Relaxed point defects in ZnTiNb2O8 (C2/c)

Each is one defect in a periodic cell, named by the atoms that it adds and removes. Nearby atoms may have rearranged, and its site needn't be the most stable one. Unless it was free, the lattice is the bulk crystal's, which may come from another functional.

One Ti vacancy (Nb16O64Ti7Zn8, charge -4), loosely relaxed in r2SCAN:
95
Lattice="0.0789 0 -9.9653 9.3804 0 -4.893 0 -11.3836 0" pbc="T T T"
Nb 7.166 -6.79 -13.63
Nb 7.093 -1.013 -13.58
O 8.125 -10.816 -12.748
O 8.252 -7.884 -12.735
O 8.113 -5.077 -12.749
O 8.38 -2.168 -12.722
O 5.822 -9.143 -11.965
O 5.962 -6.373 -11.983
O 5.831 -3.574 -12.041
O 6.029 -0.639 -12.012
Nb 7.131 -10.313 -11.254
Ti 4.758 -7.557 -11.17
Zn 4.761 -1.896 -11.167
Nb 2.386 -10.314 -11.081
Nb 7.152 -4.647 -11.133
O 3.698 -9.143 -10.373
O 3.558 -6.374 -10.355
O 8.108 -6.281 -10.257
O 3.69 -3.574 -10.295
O 8.345 -3.442 -10.345
O 8.221 -0.689 -10.3
O 3.49 -0.639 -10.326
O 8.349 -9.25 -10.216
O 1.394 -10.815 -9.589
O 6.095 -10.823 -9.563
O 1.269 -7.885 -9.604
O 5.841 -7.834 -9.573
O 1.408 -5.077 -9.589
O 1.14 -2.167 -9.615
O 5.966 -5.005 -9.485
O 5.855 -2.297 -9.463
Nb 2.43 -1.014 -8.755
Zn 4.775 -9.586 -8.693
Nb 2.351 -6.788 -8.707
Zn 0.072 -3.817 -8.722
Ti 4.726 -3.832 -8.665
Nb 6.979 -1.023 -8.663
Nb 7.115 -6.759 -8.642
O 8.344 -7.915 -7.878
O 3.523 -4.996 -7.851
O 3.654 -2.252 -7.926
O 3.436 -10.812 -7.821
O 8.187 -10.696 -7.804
O 3.691 -7.836 -7.799
O 8.086 -5.079 -7.772
O 8.334 -2.124 -7.75
O 1.359 -6.247 -7.105
O 5.796 -3.568 -7.06
O 6.018 -0.629 -7.078
O 5.79 -9.151 -6.992
O 1.255 -9.077 -6.961
O 5.962 -6.395 -6.995
O 1.151 -3.425 -7.011
O 1.292 -0.674 -7.035
Nb 2.371 -10.274 -6.269
Zn 0.056 -7.609 -6.296
Ti 4.719 -7.603 -6.187
Nb 2.33 -4.64 -6.22
Nb 7.114 -4.641 -6.152
Zn 4.725 -1.859 -6.184
Ti 0.071 -1.809 -6.212
Ti 9.372 -1.809 -6.158
Nb 7.069 -10.272 -6.103
Zn 9.382 -7.609 -6.074
O 3.65 -9.151 -5.382
O 8.184 -9.079 -5.412
O 3.477 -6.395 -5.377
O 8.291 -3.426 -5.36
O 8.08 -6.248 -5.267
O 3.646 -3.569 -5.312
O 8.148 -0.675 -5.338
O 3.424 -0.632 -5.294
O 6.005 -10.812 -4.552
O 1.253 -10.695 -4.569
O 5.748 -7.836 -4.575
O 1.355 -5.079 -4.601
O 1.107 -2.122 -4.622
O 1.097 -7.915 -4.495
O 5.918 -4.995 -4.522
O 5.788 -2.254 -4.443
Ti 0.03 -9.559 -3.738
Zn 4.665 -9.586 -3.681
Nb 2.323 -6.757 -3.729
Zn 0.032 -3.785 -3.738
Ti 4.72 -3.83 -3.705
Nb 2.465 -1.021 -3.709
O 3.475 -5.004 -2.887
O 3.587 -2.296 -2.908
O 3.345 -10.822 -2.809
O 3.599 -7.833 -2.801
O 1.09 -9.25 -2.155
O 1.332 -6.28 -2.114
O 1.219 -0.689 -2.072
O 1.096 -3.441 -2.025
Nb 2.292 -4.646 -1.239

One Ti vacancy (Nb16O64Ti7Zn8, charge -3, atomic moments summing to 0.9 μB), loosely relaxed in r2SCAN:
95
Lattice="0.0789 0 -9.9653 9.3804 0 -4.893 0 -11.3836 0" pbc="T T T"
Nb 7.17 -6.786 -13.628
Nb 7.102 -1.033 -13.578
O 8.124 -10.81 -12.756
O 8.262 -7.879 -12.726
O 8.112 -5.079 -12.748
O 8.385 -2.171 -12.718
O 5.821 -9.141 -11.97
O 5.963 -6.373 -11.982
O 5.832 -3.572 -12.043
O 6.034 -0.637 -12.017
Nb 7.13 -10.316 -11.26
Ti 4.759 -7.551 -11.17
Zn 4.761 -1.891 -11.168
Nb 2.389 -10.316 -11.077
Nb 7.15 -4.638 -11.137
O 3.698 -9.14 -10.366
O 3.557 -6.374 -10.355
O 8.12 -6.292 -10.26
O 3.689 -3.572 -10.291
O 8.347 -3.442 -10.345
O 8.221 -0.686 -10.3
O 3.488 -0.636 -10.319
O 8.352 -9.244 -10.212
O 1.394 -10.812 -9.583
O 6.096 -10.822 -9.566
O 1.259 -7.88 -9.614
O 5.845 -7.837 -9.571
O 1.407 -5.08 -9.589
O 1.137 -2.172 -9.621
O 5.974 -5.015 -9.485
O 5.851 -2.3 -9.466
Nb 2.419 -1.033 -8.759
Zn 4.776 -9.583 -8.702
Nb 2.348 -6.786 -8.709
Zn 0.071 -3.821 -8.721
Ti 4.729 -3.837 -8.664
Nb 6.974 -1.026 -8.67
Nb 7.116 -6.755 -8.644
O 8.354 -7.918 -7.867
O 3.52 -5.001 -7.851
O 3.655 -2.25 -7.922
O 3.43 -10.799 -7.82
O 8.185 -10.698 -7.801
O 3.688 -7.839 -7.798
O 8.086 -5.086 -7.772
O 8.329 -2.123 -7.752
O 1.359 -6.25 -7.106
O 5.794 -3.573 -7.061
O 6.015 -0.621 -7.078
O 5.787 -9.159 -6.995
O 5.968 -6.405 -6.995
O 1.152 -3.423 -7.013
O 1.295 -0.669 -7.034
O 1.251 -9.051 -6.94
Nb 2.388 -10.289 -6.261
Zn 0.052 -7.604 -6.285
Ti 4.719 -7.599 -6.187
Nb 2.327 -4.635 -6.22
Nb 7.117 -4.637 -6.152
Zn 4.722 -1.863 -6.185
Ti 0.076 -1.809 -6.206
Ti 9.365 -1.808 -6.166
Nb 7.054 -10.287 -6.114
Zn 9.387 -7.6 -6.087
O 3.651 -9.158 -5.378
O 8.184 -9.05 -5.429
O 3.473 -6.405 -5.377
O 8.29 -3.423 -5.359
O 8.08 -6.249 -5.266
O 3.645 -3.571 -5.309
O 8.146 -0.668 -5.338
O 3.426 -0.619 -5.294
O 6.009 -10.798 -4.555
O 1.255 -10.699 -4.571
O 5.751 -7.838 -4.575
O 1.354 -5.084 -4.601
O 1.112 -2.121 -4.619
O 1.088 -7.919 -4.504
O 5.92 -4.999 -4.521
O 5.789 -2.252 -4.45
Ti 0.032 -9.576 -3.739
Zn 4.664 -9.581 -3.672
Nb 2.322 -6.752 -3.727
Zn 0.031 -3.788 -3.739
Ti 4.715 -3.835 -3.705
Nb 2.467 -1.024 -3.701
O 3.468 -5.012 -2.886
O 3.594 -2.296 -2.907
O 3.345 -10.821 -2.806
O 3.596 -7.837 -2.803
O 1.089 -9.245 -2.158
O 1.323 -6.289 -2.113
O 1.219 -0.685 -2.072
O 1.094 -3.442 -2.026
Nb 2.294 -4.636 -1.234

One Nb vacancy (Nb15O64Ti8Zn8, charge -5), loosely relaxed in r2SCAN:
95
Lattice="0.0789 0 -9.9653 9.3804 0 -4.893 0 -11.3836 0" pbc="T T T"
Zn 9.354 -3.809 -13.557
O 8.362 -7.949 -12.853
O 8.191 -10.723 -12.795
O 8.096 -5.091 -12.72
O 8.382 -2.145 -12.711
O 5.87 -9.138 -11.965
O 6.012 -6.38 -11.973
O 5.834 -3.545 -12.037
O 6.074 -0.61 -12.02
Nb 7.105 -10.322 -11.236
Zn 4.741 -1.882 -11.176
Nb 2.402 -10.253 -11.099
Ti 4.69 -7.483 -11.123
Zn 9.413 -7.541 -11.13
Nb 7.111 -4.599 -11.143
Nb 2.331 -4.767 -10.979
O 3.603 -6.271 -10.492
O 3.719 -9.134 -10.41
O 8.352 -9.214 -10.25
O 3.67 -3.507 -10.26
O 8.358 -3.434 -10.321
O 8.232 -0.686 -10.313
O 3.432 -0.582 -10.298
O 8.103 -6.27 -10.227
O 1.169 -8.147 -9.713
O 5.838 -7.819 -9.552
O 1.252 -4.951 -9.561
O 1.138 -2.135 -9.597
O 1.322 -10.771 -9.502
O 6.095 -10.785 -9.547
O 5.984 -5.008 -9.486
O 5.854 -2.25 -9.488
Ti 0.239 -9.293 -8.811
Zn 4.764 -9.497 -8.686
Ti 4.721 -3.852 -8.692
Nb 2.442 -1.085 -8.708
Nb 7.018 -1.035 -8.69
Nb 7.122 -6.753 -8.633
O 3.687 -2.225 -7.895
O 3.458 -10.826 -7.802
O 8.2 -10.698 -7.831
O 8.343 -7.943 -7.819
O 3.625 -4.934 -7.805
O 8.351 -2.115 -7.779
O 3.723 -8.032 -7.714
O 8.102 -5.103 -7.742
O 1.139 -9.251 -7.078
O 5.848 -3.523 -7.083
O 6.047 -0.643 -7.063
O 5.964 -6.372 -7.021
O 1.234 -6.252 -7.014
O 1.151 -3.395 -6.997
O 1.312 -0.679 -7.031
O 5.885 -9.156 -6.94
Nb 2.23 -4.876 -6.419
Ti 4.617 -7.595 -6.326
Nb 2.476 -10.286 -6.243
Ti 0.108 -1.864 -6.206
Zn 4.685 -1.929 -6.152
Nb 7.028 -10.379 -6.147
Nb 7.062 -4.646 -6.149
O 3.469 -6.387 -5.377
O 8.264 -3.432 -5.367
O 8.278 -9.326 -5.25
O 3.643 -9.153 -5.311
O 8.059 -6.282 -5.252
O 3.634 -3.575 -5.313
O 8.169 -0.741 -5.326
O 3.41 -0.572 -5.293
O 5.993 -10.826 -4.559
O 1.271 -10.671 -4.585
O 5.794 -7.864 -4.552
O 1.389 -5.063 -4.576
O 1.117 -2.084 -4.592
O 1.117 -7.921 -4.496
O 5.927 -5.027 -4.518
O 5.81 -2.243 -4.46
Ti 0.034 -9.531 -3.766
Ti 4.569 -3.86 -3.778
Nb 7.014 -6.774 -3.667
Nb 2.328 -6.677 -3.745
Zn 0.085 -3.863 -3.712
Nb 2.43 -1.004 -3.679
Nb 7.016 -1.049 -3.668
Zn 4.693 -9.506 -3.647
O 3.46 -4.979 -2.908
O 3.615 -2.227 -2.917
O 3.344 -10.77 -2.769
O 3.605 -7.79 -2.8
O 1.092 -9.273 -2.193
O 1.318 -6.257 -2.116
O 1.12 -3.441 -1.998
O 1.228 -0.666 -2.047
Ti 0.043 -1.926 -1.297
Zn 0.018 -7.462 -1.236

One Nb vacancy (Nb15O64Ti8Zn8, charge -4, atomic moments summing to 0.9 μB), loosely relaxed in r2SCAN:
95
Lattice="0.0789 0 -9.9653 9.3804 0 -4.893 0 -11.3836 0" pbc="T T T"
Zn 9.354 -3.805 -13.562
O 8.188 -10.722 -12.799
O 8.366 -7.945 -12.848
O 8.099 -5.097 -12.724
O 8.379 -2.151 -12.709
O 5.87 -9.13 -11.966
O 6.01 -6.382 -11.981
O 5.821 -3.561 -12.044
O 6.074 -0.61 -12.023
Nb 7.103 -10.32 -11.24
Zn 4.737 -1.875 -11.181
Nb 2.407 -10.255 -11.1
Zn 9.411 -7.556 -11.122
Ti 4.702 -7.484 -11.116
Nb 7.114 -4.6 -11.145
Nb 2.318 -4.764 -10.971
O 3.601 -6.264 -10.517
O 3.721 -9.134 -10.398
O 3.664 -3.511 -10.264
O 8.363 -3.437 -10.329
O 8.226 -0.679 -10.311
O 3.429 -0.584 -10.298
O 8.349 -9.216 -10.247
O 8.101 -6.276 -10.235
O 1.16 -8.138 -9.701
O 1.135 -2.137 -9.6
O 1.321 -10.77 -9.506
O 6.084 -10.778 -9.548
O 5.829 -7.814 -9.542
O 1.257 -4.969 -9.538
O 5.987 -5.007 -9.489
O 5.852 -2.252 -9.495
Ti 0.24 -9.303 -8.812
Zn 4.769 -9.506 -8.687
Ti 4.733 -3.844 -8.705
Nb 2.441 -1.085 -8.71
Nb 7.014 -1.037 -8.69
Nb 7.128 -6.75 -8.63
O 3.684 -2.23 -7.896
O 3.456 -10.826 -7.8
O 8.192 -10.698 -7.829
O 8.341 -7.942 -7.819
O 3.629 -4.952 -7.821
O 8.344 -2.114 -7.779
O 3.729 -8.062 -7.71
O 8.096 -5.101 -7.745
O 1.144 -9.245 -7.079
O 5.839 -3.524 -7.086
O 6.043 -0.633 -7.068
O 5.856 -9.153 -6.961
O 5.959 -6.376 -7.013
O 1.168 -3.387 -7.004
O 1.307 -0.676 -7.035
O 1.265 -6.244 -6.931
Nb 2.306 -4.788 -6.413
Ti 4.648 -7.574 -6.276
Nb 2.479 -10.286 -6.236
Zn 4.694 -1.907 -6.161
Ti 0.103 -1.848 -6.202
Nb 7.02 -10.375 -6.144
Nb 7.064 -4.636 -6.148
O 3.487 -6.394 -5.376
O 8.259 -3.426 -5.363
O 8.268 -9.321 -5.255
O 3.643 -9.152 -5.301
O 8.055 -6.278 -5.253
O 3.634 -3.577 -5.319
O 8.16 -0.731 -5.333
O 3.406 -0.576 -5.296
O 5.989 -10.827 -4.564
O 1.27 -10.673 -4.585
O 5.795 -7.864 -4.569
O 1.388 -5.066 -4.605
O 1.114 -2.09 -4.596
O 1.115 -7.921 -4.498
O 5.921 -5.024 -4.518
O 5.803 -2.245 -4.462
Ti 0.03 -9.544 -3.761
Ti 4.589 -3.857 -3.77
Nb 7.025 -6.774 -3.666
Nb 2.337 -6.715 -3.722
Zn 0.083 -3.861 -3.715
Nb 7.017 -1.053 -3.667
Nb 2.431 -1.005 -3.679
Zn 4.698 -9.524 -3.643
O 3.427 -4.978 -2.941
O 3.612 -2.233 -2.924
O 3.344 -10.777 -2.767
O 3.609 -7.809 -2.798
O 1.094 -9.272 -2.191
O 1.314 -6.262 -2.125
O 1.107 -3.452 -1.997
O 1.225 -0.668 -2.05
Ti 0.041 -1.917 -1.298
Zn 0.014 -7.471 -1.233

One interstitial O atom (Nb16O65Ti8Zn8, charge -2), loosely relaxed in r2SCAN:
97
Lattice="0.0789 0 -9.9653 9.3804 0 -4.893 0 -11.3836 0" pbc="T T T"
Zn 9.357 -3.882 -13.594
Nb 7.181 -6.655 -13.548
O 8.237 -10.666 -12.76
O 8.371 -7.9 -12.807
O 8.013 -5.044 -12.671
O 8.332 -2.094 -12.715
O 5.82 -3.528 -12.118
O 5.939 -6.335 -11.953
O 6.065 -0.555 -12.047
O 5.838 -9.115 -11.944
Nb 2.444 -10.299 -11.169
Nb 7.054 -10.302 -11.151
Ti 4.703 -7.502 -11.228
Zn 4.764 -1.829 -11.191
Zn 9.42 -7.416 -11.126
Ti 9.427 -1.832 -11.126
Nb 7.036 -4.462 -10.944
O 3.645 -9.094 -10.389
O 3.492 -6.356 -10.376
O 3.371 -0.559 -10.411
O 3.659 -3.486 -10.288
O 8.523 -3.503 -10.333
O 8.139 -0.732 -10.28
O 8.329 -9.218 -10.239
O 8.058 -6.224 -10.234
O 6.267 -2.711 -9.819
O 5.797 -7.859 -9.576
O 1.374 -5.073 -9.602
O 1.229 -2.066 -9.623
O 6.058 -10.803 -9.539
O 1.314 -10.678 -9.517
O 1.16 -7.919 -9.508
O 5.904 -5.081 -9.426
Ti 0.091 -9.522 -8.734
Zn 4.73 -9.519 -8.682
Nb 2.41 -6.757 -8.679
Nb 7.053 -6.761 -8.68
Ti 4.745 -3.585 -8.674
O 4.743 -1.589 -8.671
Nb 2.634 -1.152 -8.664
Nb 6.84 -1.148 -8.691
Ti 9.378 -9.523 -8.624
O 8.305 -7.924 -7.852
O 3.568 -5.082 -7.928
O 3.413 -10.803 -7.82
O 8.154 -10.685 -7.845
O 3.671 -7.857 -7.781
O 8.1 -5.075 -7.752
O 8.253 -2.072 -7.733
O 3.213 -2.709 -7.533
O 1.141 -9.216 -7.12
O 1.409 -6.223 -7.122
O 5.815 -3.497 -7.062
O 1.335 -0.733 -7.077
O 5.82 -9.099 -6.973
O 5.98 -6.359 -6.98
O 0.955 -3.501 -7.028
O 6.113 -0.565 -6.938
Nb 2.441 -4.461 -6.413
Nb 2.415 -10.303 -6.209
Nb 7.023 -10.295 -6.189
Nb 7.128 -4.61 -6.176
Zn 4.709 -1.828 -6.171
Ti 4.756 -7.498 -6.137
Zn 9.38 -7.499 -6.143
Ti 9.387 -1.807 -6.142
O 3.63 -9.114 -5.417
O 3.53 -6.334 -5.403
O 8.316 -3.407 -5.339
O 3.409 -0.555 -5.312
O 8.202 -0.649 -5.286
O 8.334 -9.229 -5.246
O 8.079 -6.233 -5.228
O 3.649 -3.53 -5.233
O 1.454 -5.043 -4.685
O 1.235 -10.666 -4.599
O 6.05 -10.735 -4.55
O 1.095 -7.899 -4.553
O 5.792 -7.771 -4.551
O 1.139 -2.094 -4.641
O 5.925 -4.986 -4.547
O 5.794 -2.228 -4.478
Nb 2.275 -6.647 -3.805
Zn 0.114 -3.868 -3.757
Zn 4.691 -9.484 -3.698
Ti 4.698 -3.875 -3.696
Nb 2.417 -1.031 -3.705
Nb 6.979 -1.03 -3.688
O 3.599 -2.228 -2.915
O 3.341 -10.737 -2.842
O 3.599 -7.769 -2.845
O 3.467 -4.985 -2.842
O 1.311 -6.236 -2.159
O 1.056 -9.23 -2.148
O 1.196 -0.649 -2.103
O 1.083 -3.41 -2.047
Nb 2.278 -4.603 -1.211

One interstitial O atom (Nb16O65Ti8Zn8, charge -1, atomic moments summing to 0.9 μB), loosely relaxed in r2SCAN:
97
Lattice="0.0789 0 -9.9653 9.3804 0 -4.893 0 -11.3836 0" pbc="T T T"
Nb 7.183 -6.675 -13.568
Zn 9.369 -3.861 -13.588
O 8.231 -10.665 -12.755
O 8.374 -7.906 -12.81
O 8.031 -5.049 -12.678
O 8.346 -2.092 -12.719
O 5.813 -3.533 -12.109
O 5.952 -6.33 -11.958
O 6.069 -0.559 -12.041
O 5.835 -9.11 -11.943
Nb 2.446 -10.287 -11.179
Ti 4.714 -7.498 -11.217
Zn 4.75 -1.827 -11.217
Nb 7.044 -10.301 -11.144
Zn 9.422 -7.426 -11.126
Ti 9.427 -1.784 -11.127
Nb 7.034 -4.497 -10.996
O 3.648 -9.092 -10.388
O 3.494 -6.357 -10.368
O 8.485 -3.467 -10.356
O 3.379 -0.564 -10.411
O 3.673 -3.492 -10.293
O 8.158 -0.697 -10.269
O 8.321 -9.216 -10.233
O 8.064 -6.222 -10.237
O 6.296 -2.652 -9.803
O 5.802 -7.851 -9.575
O 1.383 -5.065 -9.593
O 1.204 -2.075 -9.619
O 6.041 -10.818 -9.536
O 1.325 -10.692 -9.518
O 1.159 -7.93 -9.511
O 5.905 -5.07 -9.448
Ti 0.093 -9.535 -8.725
Zn 4.732 -9.512 -8.68
Nb 2.396 -6.763 -8.686
Nb 7.071 -6.765 -8.672
Ti 4.739 -3.67 -8.675
O 4.743 -1.692 -8.68
Nb 2.592 -1.124 -8.697
Nb 6.886 -1.119 -8.658
Ti 9.379 -9.534 -8.633
O 3.567 -5.069 -7.909
O 3.431 -10.821 -7.821
O 8.147 -10.693 -7.839
O 8.308 -7.932 -7.848
O 3.667 -7.849 -7.783
O 8.09 -5.065 -7.764
O 8.272 -2.075 -7.736
O 3.184 -2.651 -7.548
O 1.15 -9.215 -7.124
O 1.406 -6.222 -7.12
O 5.801 -3.495 -7.06
O 1.316 -0.698 -7.089
O 5.82 -9.095 -6.97
O 5.976 -6.358 -6.988
O 0.983 -3.469 -6.999
O 6.095 -0.565 -6.943
Nb 2.438 -4.494 -6.363
Nb 2.427 -10.302 -6.214
Nb 7.023 -10.285 -6.177
Nb 7.126 -4.606 -6.176
Ti 4.751 -7.496 -6.144
Zn 9.381 -7.505 -6.144
Zn 4.723 -1.827 -6.138
Ti 9.387 -1.801 -6.141
O 3.633 -9.109 -5.417
O 3.518 -6.329 -5.399
O 8.312 -3.407 -5.345
O 3.403 -0.559 -5.314
O 8.196 -0.648 -5.291
O 8.336 -9.229 -5.24
O 8.08 -6.235 -5.235
O 3.657 -3.535 -5.244
O 1.438 -5.047 -4.68
O 1.241 -10.665 -4.601
O 5.79 -7.775 -4.556
O 1.126 -2.092 -4.639
O 6.047 -10.74 -4.549
O 1.094 -7.904 -4.549
O 5.927 -4.989 -4.544
O 5.8 -2.238 -4.462
Nb 2.281 -6.671 -3.789
Zn 0.103 -3.856 -3.767
Zn 4.692 -9.491 -3.698
Ti 4.698 -3.885 -3.695
Nb 2.411 -1.033 -3.707
Nb 6.982 -1.031 -3.684
O 3.594 -2.237 -2.929
O 3.344 -10.741 -2.841
O 3.6 -7.773 -2.838
O 3.465 -4.989 -2.847
O 1.056 -9.228 -2.152
O 1.311 -6.236 -2.155
O 1.199 -0.648 -2.099
O 1.083 -3.408 -2.045
Nb 2.273 -4.603 -1.214

One interstitial Ti atom (Nb16O64Ti9Zn8, charge +4), loosely relaxed in r2SCAN:
97
Lattice="0.0789 0 -9.9653 9.3804 0 -4.893 0 -11.3836 0" pbc="T T T"
Ti 9.431 -9.489 -13.606
Nb 7.182 -6.72 -13.637
Zn 9.396 -3.895 -13.634
O 8.184 -10.637 -12.816
O 8.371 -7.926 -12.832
O 8.116 -5.082 -12.726
O 8.37 -2.085 -12.731
O 5.834 -3.508 -12.06
O 5.831 -9.045 -11.97
O 5.978 -6.306 -12.002
O 6.079 -0.53 -12.02
Ti 4.737 -7.431 -11.252
Nb 7.032 -10.238 -11.196
Zn 4.738 -1.849 -11.234
Zn 9.422 -7.477 -11.132
Nb 7.12 -4.568 -11.141
Ti 9.426 -1.878 -11.131
O 3.532 -6.338 -10.354
O 3.677 -9.115 -10.315
O 8.077 -6.247 -10.257
O 3.685 -3.492 -10.287
O 8.321 -3.355 -10.312
O 8.219 -0.593 -10.337
O 8.325 -9.208 -10.236
O 3.384 -0.594 -10.231
O 1.389 -5.091 -9.619
O 1.081 -2.26 -9.632
O 1.27 -10.734 -9.524
O 5.976 -10.586 -9.516
O 1.16 -7.944 -9.529
O 5.767 -7.793 -9.539
O 5.963 -4.937 -9.503
O 5.852 -2.082 -9.446
Nb 2.281 -6.671 -8.754
Ti 4.718 -9.165 -8.677
Ti 4.734 -3.811 -8.687
Nb 2.137 -1.086 -8.696
Nb 7.323 -1.075 -8.683
Zn 4.73 -0.513 -8.68
Nb 7.174 -6.683 -8.623
O 3.503 -10.568 -7.854
O 3.502 -4.935 -7.868
O 3.613 -2.08 -7.926
O 8.198 -10.73 -7.842
O 8.307 -7.944 -7.841
O 3.702 -7.786 -7.838
O 8.075 -5.094 -7.758
O 8.382 -2.25 -7.745
O 1.142 -9.209 -7.132
O 5.79 -9.109 -7.055
O 1.389 -6.245 -7.114
O 5.781 -3.491 -7.086
O 1.149 -3.352 -7.062
O 6.082 -0.592 -7.136
O 5.936 -6.338 -7.018
O 1.253 -0.592 -7.037
Nb 7.019 -10.31 -6.167
Nb 2.425 -10.238 -6.164
Zn 9.382 -7.487 -6.15
Nb 2.349 -4.565 -6.227
Nb 7.061 -4.576 -6.154
Ti 9.38 -1.828 -6.153
Ti 4.734 -7.431 -6.114
Zn 4.729 -1.85 -6.134
O 3.629 -9.04 -5.405
O 3.489 -6.305 -5.37
O 8.273 -3.409 -5.363
O 8.144 -0.668 -5.35
O 3.387 -0.529 -5.351
O 8.308 -9.24 -5.276
O 8.058 -6.245 -5.266
O 3.636 -3.505 -5.312
O 6.006 -10.768 -4.611
O 1.281 -10.637 -4.552
O 5.793 -7.81 -4.592
O 1.352 -5.081 -4.645
O 1.101 -2.088 -4.642
O 1.096 -7.926 -4.54
O 5.919 -4.987 -4.527
O 5.793 -2.236 -4.46
Ti 0.029 -9.487 -3.762
Zn 4.685 -9.501 -3.703
Nb 2.287 -6.723 -3.734
Zn 0.068 -3.896 -3.737
Ti 4.7 -3.838 -3.704
Nb 2.419 -1.035 -3.737
Nb 6.971 -1.032 -3.665
O 3.472 -4.987 -2.883
O 3.597 -2.238 -2.943
O 3.378 -10.773 -2.79
O 3.594 -7.813 -2.813
O 1.079 -9.238 -2.125
O 1.331 -6.245 -2.139
O 1.243 -0.671 -2.055
O 1.113 -3.408 -2.047
Nb 2.331 -4.574 -1.263
Nb 2.362 -10.313 -1.237

One interstitial Ti atom (Nb16O64Ti9Zn8, charge +5, atomic moments summing to 0.9 μB), loosely relaxed in r2SCAN:
97
Lattice="0.0789 0 -9.9653 9.3804 0 -4.893 0 -11.3836 0" pbc="T T T"
Ti 9.427 -9.479 -13.614
Nb 7.181 -6.722 -13.64
Zn 9.396 -3.898 -13.634
O 8.185 -10.639 -12.819
O 8.371 -7.932 -12.824
O 8.121 -5.087 -12.725
O 8.37 -2.091 -12.728
O 5.83 -3.506 -12.056
O 5.828 -9.048 -11.967
O 5.978 -6.304 -12.005
O 6.076 -0.532 -12.018
Ti 4.733 -7.425 -11.26
Nb 7.03 -10.253 -11.226
Zn 4.731 -1.859 -11.245
Zn 9.419 -7.487 -11.133
Nb 7.122 -4.57 -11.15
Ti 9.425 -1.887 -11.131
O 3.676 -9.116 -10.315
O 3.532 -6.337 -10.349
O 8.076 -6.249 -10.259
O 3.685 -3.484 -10.278
O 8.308 -3.345 -10.303
O 8.215 -0.595 -10.335
O 8.308 -9.221 -10.232
O 3.385 -0.588 -10.236
O 1.387 -5.092 -9.617
O 1.08 -2.26 -9.626
O 1.262 -10.734 -9.535
O 5.965 -10.594 -9.495
O 1.156 -7.948 -9.527
O 5.768 -7.791 -9.541
O 5.966 -4.933 -9.505
O 5.834 -2.042 -9.439
Nb 2.275 -6.666 -8.755
Ti 4.723 -9.131 -8.681
Ti 4.735 -3.825 -8.685
Nb 7.365 -1.054 -8.662
Nb 2.1 -1.048 -8.714
Zn 4.734 -0.525 -8.69
Nb 7.181 -6.672 -8.619
O 3.503 -10.587 -7.876
O 3.498 -4.926 -7.865
O 3.645 -2.03 -7.936
O 8.207 -10.735 -7.838
O 8.305 -7.949 -7.847
O 3.695 -7.786 -7.831
O 8.077 -5.094 -7.755
O 8.392 -2.258 -7.743
O 1.154 -9.222 -7.139
O 5.788 -9.113 -7.057
O 1.385 -6.249 -7.11
O 5.781 -3.484 -7.09
O 1.156 -3.35 -7.063
O 6.087 -0.589 -7.138
O 5.932 -6.335 -7.02
O 1.257 -0.597 -7.037
Nb 7.011 -10.313 -6.16
Zn 9.378 -7.492 -6.152
Nb 2.346 -4.573 -6.217
Nb 7.056 -4.574 -6.151
Nb 2.433 -10.252 -6.146
Ti 4.732 -7.424 -6.111
Zn 4.741 -1.858 -6.124
Ti 9.385 -1.831 -6.148
O 3.634 -9.044 -5.407
O 3.485 -6.304 -5.366
O 8.276 -3.408 -5.363
O 3.392 -0.531 -5.353
O 8.308 -9.237 -5.279
O 8.06 -6.245 -5.267
O 3.636 -3.505 -5.312
O 8.143 -0.672 -5.349
O 6.007 -10.769 -4.607
O 1.281 -10.639 -4.553
O 5.793 -7.812 -4.592
O 1.345 -5.085 -4.64
O 1.102 -2.092 -4.645
O 1.091 -7.931 -4.55
O 5.923 -4.99 -4.525
O 5.797 -2.243 -4.457
Ti 0.036 -9.481 -3.759
Zn 4.69 -9.492 -3.705
Nb 2.281 -6.725 -3.73
Zn 0.071 -3.899 -3.73
Ti 4.696 -3.847 -3.703
Nb 2.414 -1.042 -3.736
Nb 6.977 -1.041 -3.668
O 3.469 -4.991 -2.88
O 3.597 -2.242 -2.947
O 3.38 -10.768 -2.801
O 3.592 -7.814 -2.814
O 1.078 -9.23 -2.127
O 1.328 -6.247 -2.136
O 1.249 -0.672 -2.057
O 1.118 -3.407 -2.04
Nb 2.373 -10.311 -1.252
Nb 2.336 -4.575 -1.257
